Relaxed structures from a DFT study of the 180° domain wall on (11-20) in wurtzite Al0.833Mg0.083Zr0.083N

They can include metastable forms and reference structures, such as a clean host or a free molecule. Learned potentials proposed many of the starting structures, and made any amorphous part.

The alloy with the wall at one place (Al100Mg10N120Zr10), relaxed in r2SCAN+rVV10:
240
Lattice="10.0178 0 0 0 10.9918 0 -0.0222 2.8118 23.8723" pbc="T T T"
N 0.401 10.219 0.652
Al 2.332 10.291 0.745
N 7.827 3.028 0.842
N 2.722 3.051 0.767
Mg 4.814 3.055 0.81
Al 9.778 3.109 0.791
N 0.288 4.87 0.811
Al 2.246 4.852 0.843
N 2.906 8.531 0.813
Al 9.819 8.476 0.821
N 5.31 10.346 0.843
Al 7.219 10.377 0.816
Al 7.24 4.803 0.9
N 5.383 4.969 0.896
Al 4.787 8.537 0.873
N 7.856 8.619 1.022
Zr 9.96 0.328 2.326
N 7.864 0.373 2.276
Al 2.294 2.22 2.349
N 0.397 7.532 2.258
Al 2.261 7.581 2.348
N 2.698 0.311 2.352
Al 4.655 0.309 2.353
Al 7.21 2.176 2.391
N 0.374 2.313 2.404
N 2.841 5.764 2.419
Al 4.738 5.768 2.397
N 7.874 5.771 2.408
Al 9.787 5.773 2.38
N 5.344 7.598 2.39
N 5.355 2.015 2.502
Al 7.231 7.542 2.468
Al 4.752 3.03 3.95
N 5.363 4.821 3.922
Al 4.675 8.468 3.917
N 2.809 8.568 3.871
N 2.842 3.021 3.971
N 7.859 3.029 3.971
Al 9.771 3.115 4.014
N 0.337 4.9 3.997
Al 2.256 4.86 4
Al 7.261 4.854 3.981
N 7.772 8.43 4.011
Mg 9.866 8.429 4.009
Al 2.275 10.346 4.006
N 5.18 10.347 3.953
Zr 7.268 10.361 4.001
N 0.343 10.446 4.102
N 5.377 7.485 5.399
N 5.33 2.134 5.529
Al 4.748 5.671 5.499
Al 4.683 11.366 5.494
N 0.348 2.17 5.569
Al 2.251 2.163 5.566
Al 7.241 2.201 5.568
N 2.881 5.628 5.572
N 7.853 5.718 5.555
Al 9.764 5.768 5.609
Al 7.331 7.512 5.569
Mg 2.201 7.554 5.58
N 2.796 11.295 5.595
Al 9.815 11.358 5.645
N 0.197 7.53 5.735
N 7.906 11.389 5.678
N 5.389 4.84 7.023
N 5.444 10.46 6.972
Al 4.747 3.11 7.077
N 7.872 3.069 7.098
Al 9.763 3.067 7.138
Al 7.249 4.877 7.139
Zr 4.814 8.476 7.121
N 2.833 3.021 7.171
N 0.326 4.84 7.172
Al 2.246 4.874 7.167
N 7.751 8.549 7.153
Al 9.729 8.505 7.181
N 0.255 10.378 7.192
Al 2.155 10.382 7.172
Al 7.347 10.396 7.177
N 2.791 8.631 7.298
N 5.428 2.219 8.589
Al 7.308 2.205 8.645
N 0.278 2.11 8.7
Al 2.169 2.171 8.736
N 2.691 5.806 8.748
N 7.864 5.823 8.691
Al 9.779 5.804 8.724
Zr 4.804 11.332 8.739
Mg 4.769 5.727 8.782
N 0.286 7.649 8.78
Al 2.193 7.61 8.797
Al 7.295 7.61 8.77
N 2.723 11.317 8.752
N 7.774 11.301 8.788
Al 9.733 11.297 8.764
N 5.418 7.716 8.875
N 7.953 3.146 10.138
N 2.585 3.043 10.343
Mg 4.665 3.114 10.274
Al 9.856 3.101 10.265
N 0.269 4.919 10.332
Al 2.181 4.917 10.333
Al 7.258 4.951 10.289
N 7.875 8.516 10.313
Al 9.764 8.532 10.343
Al 2.194 10.349 10.34
Al 7.278 10.279 10.342
N 0.302 10.372 10.301
N 5.474 4.861 10.409
N 2.81 8.549 10.369
Al 4.727 8.514 10.418
N 5.374 10.313 10.443
Zr 7.405 2.134 11.818
N 5.361 1.943 11.857
N 0.161 2.132 11.945
Al 2.136 2.117 11.915
N 2.669 5.804 11.923
N 7.862 5.837 11.943
Al 9.766 5.819 11.917
Mg 4.724 5.871 11.905
N 0.319 7.627 11.912
Al 2.224 7.617 11.947
Al 7.225 7.637 11.867
N 7.903 11.142 11.889
Al 9.798 11.217 11.91
N 2.786 11.293 11.882
N 5.379 7.78 11.968
Al 4.684 11.207 11.958
N 7.848 8.617 13.369
Al 9.794 8.565 13.427
N 0.335 10.287 13.371
N 2.713 3.068 13.492
Zr 4.817 3.072 13.496
N 0.252 4.91 13.516
Al 2.181 4.9 13.457
Al 7.244 4.949 13.483
N 2.837 8.547 13.501
Al 4.748 8.59 13.488
Al 2.214 10.358 13.477
N 5.335 10.381 13.499
Al 7.247 10.373 13.463
N 7.714 3.135 13.59
Al 9.748 3.128 13.554
N 5.354 4.974 13.617
N 2.397 11.369 14.984
N 2.347 5.795 15.132
Al 2.918 7.594 15.147
N 4.974 7.641 15.141
N 9.849 7.637 15.142
Mg 0.337 11.332 15.129
Al 5.373 11.28 15.138
N 7.369 11.325 15.122
Al 2.811 2.1 15.195
Al 7.919 2.158 15.231
N 9.782 2.285 15.191
N 7.338 5.703 15.218
Al 0.417 5.83 15.183
Al 5.382 5.822 15.234
Zr 7.758 7.673 15.176
N 4.821 2.091 15.32
Mg 2.783 10.333 16.626
N 4.854 10.288 16.595
Al 0.396 3.108 16.718
N 2.289 3.102 16.715
Al 2.887 4.914 16.732
N 4.794 4.915 16.737
N 2.275 8.379 16.683
Al 7.967 10.451 16.705
N 7.309 3.098 16.759
Al 5.411 3.156 16.764
Al 7.951 4.872 16.777
N 9.842 4.927 16.753
Al 0.429 8.531 16.767
Al 5.355 8.528 16.772
N 7.298 8.671 16.927
N 9.84 10.328 16.88
N 4.77 7.565 18.211
N 7.296 11.461 18.17
Al 7.945 2.245 18.308
N 9.853 2.17 18.313
Al 2.839 2.273 18.331
N 4.75 2.404 18.346
Al 0.421 5.807 18.343
N 2.311 5.775 18.328
Al 5.381 5.823 18.323
N 7.316 5.801 18.308
Al 2.892 7.614 18.279
N 9.831 7.608 18.333
Al 0.524 11.348 18.305
Zr 5.158 11.378 18.261
Al 7.94 7.588 18.378
N 2.441 11.427 18.392
N 2.319 8.612 19.775
Zr 7.925 10.383 19.819
Al 0.408 3.103 19.885
N 2.298 3.099 19.913
N 7.323 3.106 19.882
Al 5.402 3.176 19.937
Al 2.903 4.919 19.929
Al 7.914 4.917 19.899
N 9.808 4.898 19.897
N 4.827 4.952 19.907
Al 0.467 8.515 19.895
Al 2.848 10.387 19.933
N 9.989 10.428 19.927
Mg 5.313 8.448 19.955
N 7.432 8.437 19.959
N 4.784 10.437 20.009
N 7.238 11.493 21.414
N 9.833 13.157 21.448
N 2.252 5.679 21.483
N 7.355 5.75 21.494
Al 0.418 5.785 21.501
Al 5.414 5.808 21.526
Al 7.958 7.529 21.517
Mg 2.877 7.618 21.523
N 9.878 7.627 21.501
N 2.363 11.346 21.538
Al 0.468 11.36 21.522
Al 5.318 11.392 21.491
Al 2.912 13.185 21.464
N 4.807 13.177 21.461
Al 7.934 13.259 21.462
N 4.882 7.541 21.647
Al 0.46 3.111 22.958
N 2.361 3.084 23.02
Al 5.374 3.096 23.019
N 7.321 3.069 23.039
N 4.821 4.807 22.96
Al 2.933 4.9 23.023
Al 0.426 8.61 23.044
N 9.772 10.407 22.998
Al 7.89 4.87 23.068
N 9.81 4.859 23.073
N 7.369 8.417 23.063
Al 5.358 8.494 23.081
Al 2.961 10.39 23.067
N 5.021 10.416 23.083
Zr 7.657 10.396 23.117
N 2.304 8.704 23.162
